Relaxed structures: Pnma SnS(100) on Pmc21 ScAlN2(100) [wurtzite (11-20)]

5 cells of SnS(100) on 3 of ScAlN2(100), with [011] along [010]; the film is strained by +4.5% and −4.5% in the plane and +0.2% along its normal. The learned potential PET-MAD placed the film on the substrate, for up to three pairs of terminations. DFT then relaxed up to 6 Å on each side of the interface, with the rest of the substrate held and the rest of the film rigid, and the same atoms of each slab alone.

The interface (36 Al, 72 N, 40 S, 36 Sc and 40 Sn atoms), relaxed in r2SCAN+rVV10:
224
Lattice="0 5.9155 0 -14.8017 0 0 0 0 53.76" pbc="T T F"
Sc -12.368 1.011 6.696
Sc -7.434 1.011 6.696
Sc -2.5 1.011 6.696
Sc -9.901 4.91 6.697
Sc -4.967 4.91 6.697
Sc -0.033 4.91 6.697
N -10.26 0.983 6.831
N -5.326 0.983 6.831
N -0.392 0.983 6.831
N -12.723 4.938 6.831
N -7.79 4.938 6.831
N -2.856 4.938 6.831
N -12.85 2.125 8.333
N -7.916 2.125 8.333
N -2.982 2.125 8.333
N -10.38 3.794 8.334
N -5.446 3.794 8.334
N -0.512 3.794 8.334
Al -14.75 1.985 8.376
Al -9.816 1.985 8.376
Al -4.882 1.985 8.376
Al -12.28 3.933 8.375
Al -7.347 3.933 8.375
Al -2.413 3.933 8.375
Sc -12.347 1.039 10.036
Sc -7.414 1.039 10.036
Sc -2.48 1.039 10.036
Sc -9.878 4.878 10.038
Sc -4.944 4.878 10.038
Sc -0.01 4.878 10.038
N -10.181 1.086 10.062
N -5.247 1.086 10.062
N -0.313 1.086 10.062
N -12.648 4.832 10.062
N -7.714 4.832 10.062
N -2.78 4.832 10.062
Al -14.71 2.013 11.7
Al -9.776 2.013 11.7
Al -4.842 2.013 11.7
N -12.831 2.132 11.7
N -7.897 2.132 11.7
N -2.964 2.132 11.7
N -10.364 3.784 11.7
N -5.431 3.784 11.7
N -0.497 3.784 11.7
Al -12.243 3.903 11.7
Al -7.309 3.903 11.7
Al -2.375 3.903 11.7
Sc -12.338 1.038 13.361
Sc -7.404 1.038 13.361
Sc -2.47 1.038 13.361
N -10.176 1.085 13.361
N -5.242 1.085 13.361
N -0.308 1.085 13.361
N -12.643 4.83 13.361
N -7.709 4.83 13.361
N -2.775 4.83 13.361
Sc -9.871 4.878 13.361
Sc -4.937 4.878 13.361
Sc -0.003 4.878 13.361
Al -14.71 2.013 15.022
Al -9.776 2.013 15.022
Al -4.842 2.013 15.022
N -12.831 2.132 15.022
N -7.897 2.132 15.022
N -2.964 2.132 15.022
N -10.364 3.784 15.022
N -5.431 3.784 15.022
N -0.497 3.784 15.022
Al -12.243 3.903 15.022
Al -7.309 3.903 15.022
Al -2.375 3.903 15.022
Sc -12.338 1.038 16.683
Sc -7.404 1.038 16.683
Sc -2.47 1.038 16.683
N -10.176 1.085 16.683
N -5.242 1.085 16.683
N -0.308 1.085 16.683
N -12.643 4.83 16.683
N -7.709 4.83 16.683
N -2.775 4.83 16.683
Sc -9.871 4.878 16.683
Sc -4.937 4.878 16.683
Sc -0.003 4.878 16.683
Al -14.71 2.013 18.343
Al -9.776 2.013 18.343
Al -4.842 2.013 18.343
N -12.831 2.132 18.343
N -7.897 2.132 18.343
N -2.964 2.132 18.343
N -10.364 3.784 18.343
N -5.431 3.784 18.343
N -0.497 3.784 18.343
Al -12.243 3.903 18.343
Al -7.309 3.903 18.343
Al -2.375 3.903 18.343
Sc -12.338 1.038 20.004
Sc -7.404 1.038 20.004
Sc -2.47 1.038 20.004
N -10.176 1.085 20.004
N -5.242 1.085 20.004
N -0.308 1.085 20.004
N -12.643 4.83 20.004
N -7.709 4.83 20.004
N -2.775 4.83 20.004
Sc -9.871 4.878 20.004
Sc -4.937 4.878 20.004
Sc -0.003 4.878 20.004
Al -14.704 2.026 21.594
N -0.502 3.777 21.619
Al -12.222 3.891 21.649
Al -2.385 3.892 21.635
Al -9.761 2.021 21.663
Al -4.866 2.033 21.654
N -12.815 2.11 21.698
N -7.875 2.103 21.715
N -2.985 2.124 21.66
N -10.337 3.81 21.714
N -5.435 3.816 21.691
Al -7.321 3.905 21.662
N -0.378 1.08 23.183
Sc -2.505 1.028 23.323
N -10.189 1.104 23.321
N -5.259 1.117 23.323
N -12.647 4.827 23.278
N -7.752 4.846 23.287
N -2.804 4.848 23.253
Sc -0.011 4.922 23.254
Sc -12.322 0.998 23.371
Sc -7.432 1.043 23.443
Sc -9.925 4.887 23.445
Sc -4.928 4.915 23.368
Al -14.742 2.181 24.555
N -0.457 3.825 24.798
Al -2.265 3.924 24.833
Al -9.84 2.106 24.899
Al -4.761 2.096 24.865
Al -12.446 3.857 24.909
Al -7.275 3.918 24.857
N -12.993 2.039 25.04
N -2.895 2.17 24.98
N -5.423 3.817 25.034
N -7.987 2.22 25.094
N -10.58 3.801 25.118
S -7.822 5.104 26.713
S -10.482 1.063 26.831
S -5.093 1.121 26.912
S -13.156 4.822 26.892
S -2.484 4.885 26.877
Sn -2.433 1.573 27.089
Sn -13 1.446 27.156
Sn -5.095 4.395 27.217
Sn -7.73 1.714 27.273
Sn -10.369 4.383 27.276
Sn 0.001 3.816 29.071
S -0.615 0.217 30.022
S -3.583 2.434 30.082
S -9.617 1.212 30.2
S -12.487 3.707 30.215
S -6.613 4.841 30.177
Sn -3.035 0.018 30.689
Sn -12.125 1.275 30.708
Sn -6.074 2.421 30.665
Sn -9.118 4.718 30.685
Sn -14.591 1.105 32.949
Sn -8.67 2.288 32.949
Sn -2.749 3.472 32.949
Sn -11.63 4.655 32.949
Sn -5.71 5.838 32.949
S -2.379 0.914 33.299
S -11.26 2.097 33.299
S -5.339 3.28 33.299
S -14.22 4.463 33.299
S -8.3 5.646 33.299
S -5.339 0.32 35.546
S -14.22 1.503 35.546
S -8.3 2.686 35.546
S -2.379 3.869 35.546
S -11.26 5.052 35.546
Sn -2.751 0.511 35.895
Sn -11.632 1.694 35.895
Sn -5.711 2.877 35.895
Sn -14.592 4.06 35.895
Sn -8.672 5.243 35.895
Sn -0.469 0.285 38.543
Sn -9.35 1.468 38.543
Sn -3.43 2.651 38.543
Sn -12.311 3.834 38.543
Sn -6.39 5.018 38.543
S -12.684 0.48 38.891
S -6.763 1.663 38.891
S -0.842 2.846 38.891
S -9.723 4.029 38.891
S -3.802 5.212 38.891
S -9.722 1.068 41.138
S -3.801 2.251 41.138
S -12.682 3.434 41.138
S -6.761 4.617 41.138
S -0.841 5.801 41.138
Sn -12.311 0.875 41.487
Sn -6.39 2.058 41.487
Sn -0.47 3.241 41.487
Sn -9.351 4.424 41.487
Sn -3.43 5.607 41.487
Sn -14.564 1.122 44.156
Sn -8.644 2.305 44.156
Sn -2.723 3.488 44.156
Sn -11.604 4.671 44.156
Sn -5.683 5.854 44.156
S -2.35 0.934 44.522
S -11.231 2.118 44.522
S -5.31 3.301 44.522
S -14.191 4.484 44.522
S -8.27 5.667 44.522
S -5.296 0.348 46.708
S -14.177 1.531 46.708
S -8.256 2.714 46.708
S -2.336 3.897 46.708
S -11.217 5.08 46.708
Sn -2.711 0.534 47.09
Sn -11.592 1.717 47.09
Sn -5.671 2.9 47.09
Sn -14.552 4.083 47.09
Sn -8.631 5.266 47.09

The strained slab of Pnma SnS(100) alone (40 S and 40 Sn atoms), relaxed in r2SCAN+rVV10:
80
Lattice="0 5.9155 0 -14.8017 0 0 0 0 33.6" pbc="T T F"
Sn -0.557 0.279 6.942
Sn -9.439 1.463 6.941
Sn -3.518 2.648 6.943
Sn -12.4 3.827 6.941
Sn -6.479 5.014 6.942
S -12.778 0.465 7.309
S -6.858 1.652 7.309
S -0.937 2.832 7.309
S -9.819 4.016 7.308
S -3.898 5.201 7.308
S -9.808 1.067 9.496
S -3.887 2.25 9.498
S -12.769 3.433 9.497
S -6.848 4.617 9.497
S -0.927 5.799 9.498
Sn -12.396 0.879 9.867
Sn -6.475 2.063 9.868
Sn -0.556 3.245 9.868
Sn -9.436 4.429 9.867
Sn -3.515 5.612 9.868
Sn -14.664 1.106 12.529
Sn -8.743 2.289 12.529
Sn -2.823 3.472 12.529
Sn -11.704 4.655 12.529
Sn -5.783 5.838 12.529
S -2.452 0.914 12.879
S -11.333 2.097 12.879
S -5.412 3.28 12.879
S -14.293 4.463 12.879
S -8.373 5.646 12.879
S -5.413 0.32 15.126
S -14.294 1.503 15.126
S -8.373 2.686 15.126
S -2.452 3.869 15.126
S -11.333 5.052 15.126
Sn -2.824 0.511 15.476
Sn -11.705 1.694 15.476
Sn -5.785 2.877 15.476
Sn -14.665 4.061 15.476
Sn -8.745 5.244 15.476
Sn -0.543 0.285 18.123
Sn -9.424 1.469 18.123
Sn -3.503 2.652 18.123
Sn -12.384 3.835 18.123
Sn -6.463 5.018 18.123
S -12.757 0.48 18.471
S -6.836 1.663 18.471
S -0.915 2.846 18.471
S -9.796 4.029 18.471
S -3.876 5.212 18.471
S -9.795 1.068 20.718
S -3.874 2.252 20.718
S -12.755 3.435 20.718
S -6.835 4.618 20.718
S -0.914 5.801 20.718
Sn -12.384 0.875 21.067
Sn -6.464 2.058 21.067
Sn -0.543 3.241 21.067
Sn -9.424 4.425 21.067
Sn -3.503 5.608 21.067
Sn -14.638 1.122 23.736
Sn -8.717 2.305 23.736
Sn -2.796 3.489 23.736
Sn -11.677 4.672 23.736
Sn -5.757 5.855 23.736
S -2.423 0.935 24.102
S -11.304 2.118 24.102
S -5.383 3.301 24.102
S -14.264 4.484 24.102
S -8.344 5.667 24.102
S -5.369 0.348 26.288
S -14.25 1.531 26.288
S -8.33 2.714 26.288
S -2.409 3.897 26.288
S -11.29 5.08 26.288
Sn -2.784 0.534 26.671
Sn -11.665 1.717 26.671
Sn -5.744 2.9 26.671
Sn -14.625 4.083 26.671
Sn -8.704 5.266 26.671
